Relaxed structures: Sc2ZnAl3

Biaxial strain was applied to Sc2ZnAl3 in the (0001) plane. Positive strain is tensile. Indices refer to the conventional cell of the ordered crystal (R-3m). On the cubic axes of the simpler crystal in which Al and Zn aren't told apart, (0001) is of the type {111}. The atoms and the rest of the lattice relaxed, so that the only stress is the imposed one.

Sc2ZnAl3 (R-3m), relaxed in AM05 (VASP):
{"group": "R-3m", "cell": {"a": 5.321, "c": 12.743}, "sites": [["Al", "9d", 0, 0.5, 0.5], ["Sc", "6c", 0, 0, 0.3755], ["Zn", "3a", 0, 0, 0]]}

Sc2ZnAl3 (R-3m), relaxed in r2SCAN-L (VASP):
{"group": "R-3m", "cell": {"a": 5.315, "c": 12.764}, "sites": [["Al", "9d", 0, 0.5, 0.5], ["Sc", "6c", 0, 0, 0.3755], ["Zn", "3a", 0, 0, 0]]}

Sc2ZnAl3 (R-3m), relaxed in LDA (CP2K):
{"group": "R-3m", "cell": {"a": 5.241, "c": 12.561}, "sites": [["Al", "9d", 0, 0.5, 0.5], ["Sc", "6c", 0, 0, 0.3756], ["Zn", "3a", 0, 0, 0]]}

Sc2ZnAl3 (R-3m), -0.75% biaxial strain in the (0001) plane, relaxed in r2SCAN (our DFT code):
{"group": "R-3m", "cell": {"a": 5.299, "c": 12.846}, "sites": [["Al", "9d", 0, 0.5, 0.5], ["Sc", "6c", 0, 0, 0.3756], ["Zn", "3a", 0, 0, 0]]}

Sc2ZnAl3 (R-3m), -0.75% biaxial strain in the (0001) plane, relaxed in PBEsol (our DFT code):
{"group": "R-3m", "cell": {"a": 5.277, "c": 12.768}, "sites": [["Al", "9d", 0, 0.5, 0.5], ["Sc", "6c", 0, 0, 0.3756], ["Zn", "3a", 0, 0, 0]]}

Sc2ZnAl3 (R-3m), -0.75% biaxial strain in the (0001) plane, relaxed in AM05 (VASP):
{"group": "R-3m", "cell": {"a": 5.281, "c": 12.783}, "sites": [["Al", "9d", 0, 0.5, 0.5], ["Sc", "6c", 0, 0, 0.3756], ["Zn", "3a", 0, 0, 0]]}

Sc2ZnAl3 (R-3m), -0.75% biaxial strain in the (0001) plane, relaxed in r2SCAN-L (VASP):
{"group": "R-3m", "cell": {"a": 5.275, "c": 12.807}, "sites": [["Al", "9d", 0, 0.5, 0.5], ["Sc", "6c", 0, 0, 0.3756], ["Zn", "3a", 0, 0, 0]]}

Sc2ZnAl3 (R-3m), -0.75% biaxial strain in the (0001) plane, relaxed in HSE06 (our DFT code):
{"group": "R-3m", "cell": {"a": 5.327, "c": 12.88}, "sites": [["Al", "9d", 0, 0.5, 0.5], ["Sc", "6c", 0, 0, 0.3752], ["Zn", "3a", 0, 0, 0]]}

Sc2ZnAl3 (R-3m), +0.75% biaxial strain in the (0001) plane, relaxed in r2SCAN (our DFT code):
{"group": "R-3m", "cell": {"a": 5.379, "c": 12.766}, "sites": [["Al", "9d", 0, 0.5, 0.5], ["Sc", "6c", 0, 0, 0.3754], ["Zn", "3a", 0, 0, 0]]}

Sc2ZnAl3 (R-3m), +0.75% biaxial strain in the (0001) plane, relaxed in PBEsol (our DFT code):
{"group": "R-3m", "cell": {"a": 5.357, "c": 12.685}, "sites": [["Al", "9d", 0, 0.5, 0.5], ["Sc", "6c", 0, 0, 0.3755], ["Zn", "3a", 0, 0, 0]]}

Sc2ZnAl3 (R-3m), +0.75% biaxial strain in the (0001) plane, relaxed in AM05 (VASP):
{"group": "R-3m", "cell": {"a": 5.361, "c": 12.704}, "sites": [["Al", "9d", 0, 0.5, 0.5], ["Sc", "6c", 0, 0, 0.3755], ["Zn", "3a", 0, 0, 0]]}

Sc2ZnAl3 (R-3m), +0.75% biaxial strain in the (0001) plane, relaxed in r2SCAN-L (VASP):
{"group": "R-3m", "cell": {"a": 5.355, "c": 12.724}, "sites": [["Al", "9d", 0, 0.5, 0.5], ["Sc", "6c", 0, 0, 0.3755], ["Zn", "3a", 0, 0, 0]]}

Sc2ZnAl3 (R-3m), +0.75% biaxial strain in the (0001) plane, relaxed in HSE06 (our DFT code):
{"group": "R-3m", "cell": {"a": 5.407, "c": 12.798}, "sites": [["Al", "9d", 0, 0.5, 0.5], ["Sc", "6c", 0, 0, 0.375], ["Zn", "3a", 0, 0, 0]]}

Sc2ZnAl3 (R-3m), +1.5% biaxial strain in the (0001) plane, relaxed in r2SCAN (our DFT code):
{"group": "R-3m", "cell": {"a": 5.419, "c": 12.728}, "sites": [["Al", "9d", 0, 0.5, 0.5], ["Sc", "6c", 0, 0, 0.3754], ["Zn", "3a", 0, 0, 0]]}

Sc2ZnAl3 (R-3m), +1.5% biaxial strain in the (0001) plane, relaxed in PBEsol (our DFT code):
{"group": "R-3m", "cell": {"a": 5.397, "c": 12.644}, "sites": [["Al", "9d", 0, 0.5, 0.5], ["Sc", "6c", 0, 0, 0.3755], ["Zn", "3a", 0, 0, 0]]}

Sc2ZnAl3 (R-3m), +1.5% biaxial strain in the (0001) plane, relaxed in AM05 (VASP):
{"group": "R-3m", "cell": {"a": 5.4, "c": 12.665}, "sites": [["Al", "9d", 0, 0.5, 0.5], ["Sc", "6c", 0, 0, 0.3755], ["Zn", "3a", 0, 0, 0]]}

Sc2ZnAl3 (R-3m), +1.5% biaxial strain in the (0001) plane, relaxed in r2SCAN-L (VASP):
{"group": "R-3m", "cell": {"a": 5.395, "c": 12.684}, "sites": [["Al", "9d", 0, 0.5, 0.5], ["Sc", "6c", 0, 0, 0.3754], ["Zn", "3a", 0, 0, 0]]}

Sc2ZnAl3 (R-3m), +1.5% biaxial strain in the (0001) plane, relaxed in HSE06 (our DFT code):
{"group": "R-3m", "cell": {"a": 5.447, "c": 12.762}, "sites": [["Al", "9d", 0, 0.5, 0.5], ["Sc", "6c", 0, 0, 0.3748], ["Zn", "3a", 0, 0, 0]]}

Sc2ZnAl3 (R-3m), +1.5% biaxial strain in the (0001) plane, relaxed in LDA (CP2K):
{"group": "R-3m", "cell": {"a": 5.319, "c": 12.48}, "sites": [["Al", "9d", 0, 0.5, 0.5], ["Sc", "6c", 0, 0, 0.3756], ["Zn", "3a", 0, 0, 0]]}

Sc2ZnAl3 (R-3m), +1.5% biaxial strain in the (0001) plane, other dimensions held, relaxed in r2SCAN (our DFT code):
{"group": "R-3m", "cell": {"a": 5.419, "c": 12.805}, "sites": [["Al", "9d", 0, 0.5, 0.5], ["Sc", "6c", 0, 0, 0.3754], ["Zn", "3a", 0, 0, 0]]}

Sc2ZnAl3 (R-3m), +1.5% biaxial strain in the (0001) plane, other dimensions held, relaxed in PBEsol (our DFT code):
{"group": "R-3m", "cell": {"a": 5.397, "c": 12.726}, "sites": [["Al", "9d", 0, 0.5, 0.5], ["Sc", "6c", 0, 0, 0.3755], ["Zn", "3a", 0, 0, 0]]}

Sc2ZnAl3 (R-3m), +1.5% biaxial strain in the (0001) plane, other dimensions held, relaxed in AM05 (VASP):
{"group": "R-3m", "cell": {"a": 5.4, "c": 12.743}, "sites": [["Al", "9d", 0, 0.5, 0.5], ["Sc", "6c", 0, 0, 0.3755], ["Zn", "3a", 0, 0, 0]]}

Sc2ZnAl3 (R-3m), +1.5% biaxial strain in the (0001) plane, other dimensions held, relaxed in r2SCAN-L (VASP):
{"group": "R-3m", "cell": {"a": 5.395, "c": 12.765}, "sites": [["Al", "9d", 0, 0.5, 0.5], ["Sc", "6c", 0, 0, 0.3754], ["Zn", "3a", 0, 0, 0]]}

Sc2ZnAl3 (R-3m), +1.5% biaxial strain in the (0001) plane, other dimensions held, relaxed in HSE06 (our DFT code):
{"group": "R-3m", "cell": {"a": 5.447, "c": 12.837}, "sites": [["Al", "9d", 0, 0.5, 0.5], ["Sc", "6c", 0, 0, 0.3748], ["Zn", "3a", 0, 0, 0]]}
